Relaxed point defects in Pb2Te3 (C2/c)

Each is one defect in a periodic cell, named by the atoms that it adds and removes. Nearby atoms may have rearranged, and its site needn't be the most stable one. Unless it was free, the lattice is the bulk crystal's, which may come from another functional.

One Pb vacancy (Pb19Te30, charge -2), relaxed in r2SCAN+rVV10:
49
Lattice="-5.4182 -10.4052 0.0283 2.9394 -6.9368 -9.0611 7.897 -6.9368 9.0045" pbc="T T T"
Te 1.076 -10.538 -8.244
Te 2.441 -8.065 -6.623
Pb 0.5 -12.516 -5.767
Pb 0.367 -19.41 -5.637
Te -1.922 -14.64 -5.368
Te 3.434 -11.177 -5.096
Te -0.572 -16.641 -3.956
Te -0.44 -9.75 -3.931
Te 4.838 -13.25 -3.85
Pb 2.322 -15.282 -3.574
Pb -2.808 -11.976 -3.565
Pb 2.401 -8.398 -3.342
Te 6.091 -16.433 -2.501
Te 0.647 -12.885 -2.429
Te 0.595 -5.947 -2.3
Te 5.999 -9.341 -2.226
Pb 4.576 -18.826 -1.157
Pb -0.914 -15.278 -1.113
Pb -1.298 -8.271 -1.122
Pb 4.368 -11.722 -0.994
Te 1.971 -16.644 -0.676
Te 7.38 -13.217 -0.727
Te -3.349 -13.047 -0.559
Te 1.912 -9.69 -0.464
Te 8.85 -11.184 0.529
Te 3.311 -14.505 0.556
Te 3.386 -7.555 0.625
Te -2.075 -10.892 0.731
Pb 6.167 -16.01 0.857
Pb 6.465 -9.125 1.031
Pb 0.933 -5.528 0.965
Pb 0.703 -12.445 1.092
Te 4.704 -18.468 2.233
Te -0.814 -14.944 2.235
Te -0.634 -7.907 2.208
Te 4.766 -11.422 2.277
Pb 3.037 -16.093 3.42
Pb 8.617 -12.612 3.351
Pb 2.866 -9.187 3.403
Te 6.054 -14.684 3.689
Te 5.865 -7.578 3.947
Te 0.529 -11.397 4.023
Te 2.089 -13.506 5.244
Te 7.327 -9.526 5.355
Pb 4.715 -4.802 5.492
Pb 5.077 -11.793 5.694
Te 3.586 -16.153 6.583
Pb 7.324 -7.862 8.108
Te 4.58 -12.835 8.643

One interstitial Te atom (Pb20Te31, charge +2), loosely relaxed in r2SCAN+rVV10:
51
Lattice="-5.4182 -10.4052 0.0283 2.9394 -6.9368 -9.0611 7.897 -6.9368 9.0045" pbc="T T T"
Te 1.073 -10.727 -8.395
Pb -1.384 -15.896 -7.902
Te 2.506 -7.9 -6.712
Te 2.041 -14.871 -6.312
Pb 0.418 -12.248 -5.634
Pb 0.481 -19.352 -5.514
Te -1.978 -14.506 -5.159
Te 3.43 -11.017 -5.218
Te -0.434 -9.461 -4.16
Te 4.872 -12.997 -3.898
Te -0.502 -16.438 -3.771
Pb -2.823 -11.618 -3.494
Pb 2.567 -8.175 -3.293
Pb 2.739 -15.287 -3.174
Te 0.454 -13.179 -2.523
Te 6.125 -16.277 -2.417
Te 0.6 -5.831 -2.313
Te 6.047 -9.362 -2.179
Te 1.774 -10.916 -1.57
Pb -1.348 -8.16 -1.467
Pb 4.57 -18.692 -1.017
Pb 4.672 -11.87 -0.982
Te 7.55 -13.406 -0.696
Te 1.782 -16.981 -0.573
Pb -1.076 -15.56 -0.642
Te -3.299 -13.179 -0.558
Te 3.612 -8.201 -0.088
Te 3.251 -14.723 0.357
Te 3.522 -21.649 0.487
Te -1.826 -11.135 0.693
Te 0.888 -8.911 0.727
Pb 0.825 -5.354 0.946
Pb 6.088 -15.975 0.993
Pb 6.543 -9.206 1.32
Pb 1.12 -12.372 1.427
Te 4.55 -18.346 2.411
Te -0.626 -14.806 2.443
Te 4.541 -11.444 2.476
Pb 2.875 -15.891 3.382
Pb 8.567 -12.54 3.38
Pb 2.939 -9.066 3.546
Te 5.886 -14.396 3.617
Te 5.884 -7.523 3.908
Te 0.487 -11.125 4.244
Te 7.381 -9.591 5.113
Te 2.028 -13.211 5.361
Pb 4.917 -4.805 5.609
Pb 5.043 -11.689 5.659
Te 3.414 -16.147 6.639
Pb 7.273 -8.15 7.937
Te 4.516 -12.908 8.727

One interstitial Te atom (Pb20Te31, charge -2), relaxed in r2SCAN+rVV10:
51
Lattice="-5.4182 -10.4052 0.0283 2.9394 -6.9368 -9.0611 7.897 -6.9368 9.0045" pbc="T T T"
Te 1.088 -11.048 -8.371
Pb -1.22 -15.927 -7.816
Te 2.491 -8.003 -6.998
Te 1.622 -14.654 -6.378
Pb 0.654 -19.372 -5.618
Pb 0.167 -12.177 -5.426
Te 3.413 -10.898 -5.237
Te -1.945 -14.854 -4.926
Te -0.626 -9.3 -4.228
Te 4.725 -12.959 -3.831
Te -0.46 -16.894 -3.619
Pb 2.459 -15.363 -3.512
Pb 2.262 -8.16 -3.496
Pb -2.935 -11.908 -3.342
Te 0.641 -13.216 -2.566
Te 6.091 -16.275 -2.3
Te 6.337 -9.313 -2.278
Te 0.476 -5.923 -2.112
Te 1.717 -10.329 -1.462
Pb -1.38 -8.342 -1.384
Pb 4.455 -18.626 -1.01
Pb 4.555 -11.482 -1.009
Pb -0.901 -15.289 -0.688
Te 7.533 -13.169 -0.567
Te 1.901 -2.986 -0.564
Te 2.022 -16.612 -0.501
Te 3.556 -14.506 0.432
Te -1.782 -11.333 0.431
Te 3.855 -7.687 0.36
Te 3.6 -21.556 0.718
Pb 6.394 -15.972 0.949
Te 0.674 -9.094 0.915
Pb 0.892 -5.85 1.038
Pb 6.497 -8.908 1.218
Pb 1.134 -12.428 1.27
Te 4.766 -18.325 2.333
Te -0.425 -14.842 2.44
Te 4.523 -11.252 2.381
Pb 3.063 -8.711 3.186
Pb 2.972 -15.868 3.311
Pb 8.638 -12.662 3.392
Te 5.741 -14.214 3.546
Te 6.073 -7.66 4.024
Te 0.66 -11.259 4.1
Te 7.517 -9.844 5.046
Te 2.041 -13.358 5.366
Pb 4.88 -11.681 5.648
Pb 4.779 -4.87 5.606
Te 3.352 -16.389 6.696
Pb 7.005 -8.297 7.957
Te 4.425 -13.022 8.589

One interstitial Te atom (Pb20Te31, charge +1, atomic moments summing to 0.6 μB), relaxed in r2SCAN+rVV10:
51
Lattice="-5.4182 -10.4052 0.0283 2.9394 -6.9368 -9.0611 7.897 -6.9368 9.0045" pbc="T T T"
Te 1.04 -10.823 -8.502
Pb -1.338 -15.936 -7.84
Te 2.492 -7.949 -6.745
Te 1.59 -15.075 -6.218
Pb 0.363 -12.232 -5.711
Pb 0.448 -19.381 -5.577
Te 3.366 -11.061 -5.24
Te -1.989 -14.588 -5.04
Te -0.437 -9.423 -4.191
Te 4.808 -13.095 -3.979
Te -0.562 -16.569 -3.675
Pb -2.761 -11.58 -3.526
Pb 2.608 -15.306 -3.232
Pb 2.556 -8.254 -3.201
Te 0.435 -13.085 -2.577
Te 6.126 -16.287 -2.337
Te 6.104 -9.432 -2.334
Te 0.579 -5.9 -2.314
Te 1.687 -10.879 -1.451
Pb -1.171 -8.319 -1.358
Pb 4.636 -11.85 -1.112
Pb 4.579 -18.71 -0.989
Te 7.581 -13.315 -0.676
Te -3.268 -13.135 -0.672
Pb -0.987 -15.542 -0.613
Te 1.868 -16.877 -0.49
Te 3.67 -8.114 -0.064
Te 3.282 -14.634 0.427
Te 3.531 -21.593 0.552
Te -1.824 -11.145 0.62
Pb 0.951 -5.251 0.848
Pb 6.19 -15.884 0.97
Pb 6.384 -9.23 1.192
Te 0.907 -8.449 1.162
Pb 1.171 -12.253 1.439
Te 4.696 -18.308 2.353
Te -0.613 -14.753 2.439
Te 4.498 -11.507 2.412
Pb 2.951 -15.904 3.406
Pb 8.584 -12.581 3.381
Pb 2.995 -9.072 3.582
Te 5.846 -14.352 3.662
Te 5.948 -7.601 3.85
Te 0.431 -11.119 4.271
Te 7.439 -9.641 5.074
Te 1.996 -13.222 5.342
Pb 4.885 -4.817 5.543
Pb 5.056 -11.684 5.671
Te 3.43 -16.169 6.66
Pb 7.25 -8.148 7.918
Te 4.546 -13.039 8.63

One interstitial Te atom (Pb20Te31, charge -1, atomic moments summing to 0.6 μB), loosely relaxed in r2SCAN+rVV10:
51
Lattice="-5.4182 -10.4052 0.0283 2.9394 -6.9368 -9.0611 7.897 -6.9368 9.0045" pbc="T T T"
Te 1.139 -10.988 -8.423
Pb -1.208 -15.918 -7.789
Te 2.532 -7.946 -6.84
Te 1.597 -14.702 -6.338
Pb 0.58 -19.373 -5.593
Pb 0.087 -12.05 -5.623
Te 3.48 -10.943 -5.289
Te -1.965 -14.746 -4.945
Te -0.494 -9.337 -4.123
Te 4.804 -13.029 -3.94
Te -0.483 -16.722 -3.599
Pb 2.489 -15.312 -3.443
Pb -2.912 -11.883 -3.312
Pb 2.426 -8.266 -3.318
Te 0.575 -13.067 -2.63
Te 6.101 -16.247 -2.385
Te 6.301 -9.373 -2.343
Te 0.477 -5.973 -2.187
Te 1.721 -10.589 -1.394
Pb -1.425 -8.313 -1.351
Pb 4.612 -11.645 -1.098
Pb 4.452 -18.612 -1.042
Pb -0.879 -15.293 -0.641
Te 1.895 -3.005 -0.581
Te 1.993 -16.625 -0.472
Te 7.565 -13.153 -0.493
Te 3.73 -7.677 0.2
Te -1.797 -11.338 0.436
Te 3.517 -14.51 0.475
Te 3.596 -21.489 0.746
Pb 6.358 -15.949 0.882
Te 0.539 -9.093 0.997
Pb 0.944 -5.826 0.963
Pb 6.372 -9.016 1.075
Pb 1.087 -12.454 1.37
Te 4.545 -11.344 2.316
Te 4.805 -18.329 2.369
Te -0.535 -14.869 2.506
Pb 3.014 -8.843 3.164
Pb 3.014 -15.893 3.388
Pb 8.618 -12.592 3.465
Te 5.854 -14.332 3.557
Te 6.051 -7.661 3.88
Te 0.637 -11.194 4.155
Te 7.485 -9.756 5.075
Te 2.057 -13.314 5.362
Pb 4.901 -11.674 5.628
Pb 4.87 -4.892 5.628
Te 3.36 -16.33 6.696
Pb 7.064 -8.241 7.987
Te 4.423 -12.942 8.581

Pb in place of one Te atom (Pb21Te29, charge -2), relaxed in r2SCAN+rVV10:
50
Lattice="-5.4182 -10.4052 0.0283 2.9394 -6.9368 -9.0611 7.897 -6.9368 9.0045" pbc="T T T"
Te 1.044 -10.845 -8.47
Pb -1.435 -15.68 -7.684
Te 2.309 -7.694 -6.777
Pb 0.496 -12.533 -5.611
Pb 0.558 -19.556 -5.506
Te 3.526 -11.252 -5.228
Te -2.047 -14.22 -4.914
Te 4.939 -13.355 -4.009
Te -0.473 -9.847 -3.995
Te -0.449 -16.807 -3.87
Pb 2.251 -15.383 -3.511
Pb 2.45 -8.269 -3.54
Pb -3.116 -11.729 -3.226
Te 0.654 -5.978 -2.505
Te 6.076 -9.734 -2.353
Te 0.799 -12.868 -2.263
Pb 4.581 -18.589 -1.3
Pb -1.034 -15.217 -1.207
Pb -0.959 -8.306 -1.154
Pb 4.383 -12.111 -1.126
Te 1.857 -16.773 -0.692
Te 1.981 -9.665 -0.667
Te 1.916 -2.693 -0.327
Te 7.242 -13.149 -0.248
Pb 6.242 -15.943 0.542
Te 3.406 -7.547 0.452
Te 3.251 -14.799 0.711
Te -1.997 -10.964 0.737
Te 3.742 -20.723 0.866
Pb 6.194 -9.226 0.871
Pb 0.887 -5.577 0.964
Pb 0.853 -12.574 1.115
Te -0.713 -14.966 2.228
Te 4.552 -11.51 2.245
Te -0.699 -8.046 2.186
Pb 5.168 -18.613 2.462
Pb 8.283 -12.399 3.178
Pb 2.663 -9.172 3.225
Te 6.119 -14.803 3.531
Pb 3.151 -16.205 3.671
Te 6.02 -7.669 3.666
Te 0.481 -11.311 4.044
Te 7.341 -9.634 5.177
Te 1.937 -13.431 5.278
Pb 4.955 -11.858 5.382
Pb 4.866 -5.162 5.855
Te 3.339 -9.391 6.278
Te 3.217 -16.039 6.953
Pb 6.942 -8.071 8.063
Te 4.564 -12.938 8.43

Pb in place of one Te atom (Pb21Te29, charge -4), loosely relaxed in r2SCAN+rVV10:
50
Lattice="-5.4182 -10.4052 0.0283 2.9394 -6.9368 -9.0611 7.897 -6.9368 9.0045" pbc="T T T"
Te 0.965 -11.069 -8.469
Pb -1.565 -16.069 -7.846
Te 2.201 -7.94 -6.472
Pb 0.601 -12.51 -5.622
Pb 0.519 -19.288 -5.441
Pb -2.026 -14.265 -5.395
Te 3.473 -10.937 -5.127
Te -0.532 -16.479 -3.939
Te 4.837 -13.03 -3.861
Te -0.433 -9.795 -3.92
Pb -2.924 -11.777 -3.566
Pb 2.311 -15.274 -3.516
Pb 2.464 -8.229 -3.322
Te 6.036 -16.533 -2.418
Te 0.735 -12.809 -2.341
Te 0.451 -6.161 -2.255
Te 6.197 -9.348 -2.086
Pb 4.312 -18.855 -1.178
Pb -0.961 -15.134 -1.157
Te 1.84 -3.007 -1.154
Pb 4.558 -11.756 -0.961
Pb -1.012 -8.488 -0.888
Te 7.345 -13.437 -0.829
Te 1.99 -16.597 -0.626
Te 2.002 -9.795 -0.495
Te 8.791 -11.37 0.52
Te 3.464 -7.606 0.523
Te 3.419 -14.517 0.62
Pb 6.252 -16.118 0.884
Te -1.987 -10.967 0.944
Pb 1.106 -5.362 1.038
Pb 0.689 -12.517 1.091
Pb 6.538 -9.038 1.13
Te 4.519 -18.493 2.02
Te -0.906 -14.951 2.281
Te -0.401 -7.742 2.268
Te 4.756 -11.325 2.383
Pb 2.886 -9.007 3.369
Pb 3.083 -16.059 3.458
Pb 8.538 -12.369 3.558
Te 5.966 -14.751 3.771
Te 0.601 -11.285 3.914
Te 5.741 -7.476 3.88
Te 2.128 -13.395 5.149
Te 7.285 -9.388 5.308
Pb 4.812 -4.791 5.499
Pb 5.08 -11.833 5.633
Te 3.38 -16.069 6.666
Pb 7.33 -7.998 8.087
Te 4.471 -13.227 8.479

Pb in place of one Te atom (Pb21Te29, charge -1, atomic moments summing to 0.5 μB), loosely relaxed in r2SCAN+rVV10:
50
Lattice="-5.4182 -10.4052 0.0283 2.9394 -6.9368 -9.0611 7.897 -6.9368 9.0045" pbc="T T T"
Te 0.969 -10.831 -8.315
Pb -1.508 -15.709 -7.78
Te 2.32 -7.755 -6.812
Pb 0.516 -19.534 -5.517
Pb 0.631 -12.644 -5.509
Te 3.542 -11.275 -5.259
Te -2.021 -14.292 -4.969
Te 4.941 -13.364 -3.999
Te -0.443 -9.909 -3.982
Te -0.489 -16.73 -3.849
Pb 2.337 -15.432 -3.453
Pb 2.426 -8.279 -3.548
Pb -3.095 -11.776 -3.22
Te 0.619 -5.962 -2.535
Te 6.065 -9.632 -2.379
Te 0.871 -12.89 -2.304
Pb 4.595 -18.56 -1.209
Pb -0.972 -15.203 -1.158
Pb 4.395 -12.021 -1.158
Pb -0.977 -8.315 -1.207
Te 1.995 -9.637 -0.687
Te 1.907 -16.711 -0.572
Te 1.934 -2.669 -0.422
Te 7.241 -13.151 -0.329
Pb 6.216 -15.893 0.539
Te 3.389 -7.508 0.471
Te -2.009 -10.91 0.741
Te 3.259 -14.645 0.765
Te 3.701 -20.748 0.87
Pb 6.18 -9.211 0.872
Pb 0.851 -5.578 0.891
Pb 0.811 -12.528 1.123
Te -0.621 -8.092 2.187
Te -0.717 -14.933 2.272
Te 4.6 -11.521 2.255
Pb 5.042 -18.632 2.427
Pb 8.249 -12.458 3.122
Pb 2.701 -9.179 3.223
Pb 3.077 -16.118 3.628
Te 6.094 -14.871 3.576
Te 5.993 -7.675 3.657
Te 0.534 -11.395 4.048
Te 7.355 -9.647 5.12
Te 1.99 -13.492 5.336
Pb 4.988 -11.844 5.42
Pb 4.834 -5.086 5.788
Te 3.33 -9.399 6.311
Te 3.219 -16.138 6.935
Pb 6.864 -8.115 8.057
Te 4.585 -12.925 8.465

Te in place of one Pb atom (Pb19Te31, charge +2), relaxed in r2SCAN+rVV10:
50
Lattice="-5.4182 -10.4052 0.0283 2.9394 -6.9368 -9.0611 7.897 -6.9368 9.0045" pbc="T T T"
Te 0.938 -11.217 -8.566
Te -1.865 -16.039 -8.021
Te 2.237 -7.839 -6.825
Pb 0.557 -12.544 -5.663
Pb 0.503 -19.516 -5.611
Te -1.868 -14.692 -5.29
Te 3.466 -11.204 -5.136
Te -0.484 -16.701 -3.932
Te -0.494 -9.725 -3.879
Te 4.916 -13.236 -3.847
Pb 2.355 -15.222 -3.466
Pb 2.449 -8.314 -3.416
Pb -2.963 -11.758 -3.327
Te 0.537 -12.873 -2.361
Te 6.115 -9.362 -2.397
Te 0.83 -5.872 -2.378
Te 6.208 -16.239 -2.343
Pb 4.489 -18.586 -1.139
Pb -1.101 -15.235 -1.107
Pb 4.562 -11.745 -1.064
Pb -0.841 -8.228 -1.079
Te 1.934 -16.6 -0.591
Te 1.997 -9.758 -0.633
Te 7.44 -13.051 -0.528
Te 1.93 -2.631 -0.465
Te 3.444 -7.684 0.544
Te 3.462 -21.342 0.621
Te 3.378 -14.532 0.63
Te -2.068 -10.862 0.699
Pb 6.346 -15.997 1.047
Pb 0.803 -12.557 1.014
Pb 6.288 -8.992 1.043
Pb 0.94 -5.568 1.109
Te 4.762 -18.36 2.277
Te -0.743 -14.939 2.273
Te -0.627 -8.002 2.301
Te 4.795 -11.428 2.353
Pb 3.076 -15.99 3.449
Pb 2.976 -9.066 3.434
Pb 8.252 -12.424 3.487
Te 5.973 -7.594 3.806
Te 5.978 -14.598 3.879
Te 0.525 -11.126 3.861
Te 7.436 -9.643 5.059
Te 1.971 -13.14 5.15
Pb 4.904 -11.718 5.579
Pb 4.916 -4.812 5.61
Te 3.08 -16.346 6.804
Pb 6.837 -8.403 7.873
Te 4.405 -13.339 8.395

Te in place of one Pb atom (Pb19Te31, charge -2), loosely relaxed in r2SCAN+rVV10:
50
Lattice="-5.4182 -10.4052 0.0283 2.9394 -6.9368 -9.0611 7.897 -6.9368 9.0045" pbc="T T T"
Te -1.846 -16.246 -8.098
Pb 0.151 -12.637 -6.497
Te 2.25 -8.069 -6.445
Pb 0.31 -19.465 -5.636
Te 3.352 -11.138 -5.108
Te -1.927 -14.46 -4.903
Te 4.894 -13.189 -3.953
Te -0.412 -9.615 -3.97
Te -0.451 -16.578 -3.891
Pb -2.723 -11.684 -3.504
Pb 2.273 -15.052 -3.421
Pb 2.612 -8.286 -3.292
Te 6.111 -9.407 -2.438
Te 6.122 -16.47 -2.314
Te 0.904 -5.876 -2.253
Te 0.625 -12.744 -2.043
Pb 4.433 -11.783 -1.192
Pb 4.49 -18.887 -1.089
Pb -0.91 -8.224 -1.111
Pb -1.002 -15.167 -1.031
Te 2.011 -16.664 -0.681
Te 7.291 -13.269 -0.688
Te -3.345 -12.892 -0.521
Te 1.89 -9.753 -0.464
Te -1.702 -3.875 0.109
Te 3.592 -14.604 0.35
Te 8.769 -11.283 0.609
Te 3.423 -7.673 0.633
Te -2.074 -10.694 0.737
Pb 6.487 -16.009 1.058
Pb 6.16 -9.171 1.119
Pb 0.876 -5.367 1.062
Pb 1.233 -12.572 1.221
Te -0.616 -7.881 2.242
Te 4.692 -18.388 2.261
Te -0.768 -14.828 2.262
Te 4.616 -11.521 2.35
Pb 2.766 -16.138 3.185
Pb 2.845 -9.232 3.539
Pb 8.528 -12.556 3.589
Te 5.995 -14.482 3.809
Te 5.871 -7.786 3.904
Te 0.369 -11.1 4.028
Te 1.943 -13.217 5.094
Te 7.423 -9.758 5.127
Pb 4.91 -4.793 5.459
Te 3.322 -16.195 6.152
Pb 5.264 -11.736 6.266
Pb 7.243 -7.919 7.813
Te 4.133 -13.731 8.83

Te in place of one Pb atom (Pb19Te31, charge -1, atomic moments summing to 0.6 μB), relaxed in r2SCAN+rVV10:
50
Lattice="-5.4182 -10.4052 0.0283 2.9394 -6.9368 -9.0611 7.897 -6.9368 9.0045" pbc="T T T"
Te 1.06 -10.815 -8.447
Te -1.787 -16.247 -8.286
Te 2.415 -8.173 -6.505
Pb 0.326 -19.39 -5.672
Pb 0.514 -12.471 -5.736
Te -1.928 -14.511 -5.075
Te 3.401 -11.088 -5.021
Te -0.459 -16.598 -3.965
Te -0.419 -9.575 -3.89
Te 4.877 -13.207 -3.841
Pb -2.773 -11.772 -3.581
Pb 2.383 -15.215 -3.415
Pb 2.602 -8.355 -3.243
Te 6.007 -16.446 -2.38
Te 0.67 -12.827 -2.353
Te 6.144 -9.37 -2.398
Te 0.891 -5.829 -2.179
Pb -0.988 -15.208 -1.181
Pb 4.46 -18.844 -1.147
Pb 4.437 -11.705 -1.097
Pb -0.925 -8.126 -1.014
Te 1.967 -16.63 -0.577
Te 7.318 -13.186 -0.648
Te -3.386 -12.983 -0.622
Te 1.914 -9.668 -0.396
Te 3.411 -14.469 0.484
Te -2.068 -10.835 0.605
Te 8.889 -11.272 0.655
Te 3.486 -7.578 0.664
Pb 6.273 -16.017 0.975
Pb 0.867 -12.559 1.053
Pb 6.248 -9.135 1.168
Pb 0.992 -5.403 1.158
Te 4.691 -18.417 2.236
Te -0.831 -14.909 2.235
Te 4.611 -11.487 2.312
Te -0.594 -7.838 2.295
Pb 2.703 -16.229 3.208
Pb 2.805 -9.173 3.454
Pb 8.615 -12.615 3.625
Te 6.03 -14.526 3.754
Te 0.442 -11.244 3.908
Te 5.902 -7.927 4.005
Te 1.958 -13.337 5.072
Te 7.436 -9.952 5.251
Pb 4.796 -4.837 5.474
Pb 4.854 -11.861 5.672
Te 3.367 -16.212 6.174
Pb 7.239 -7.859 7.793
Te 4.498 -13.072 8.645
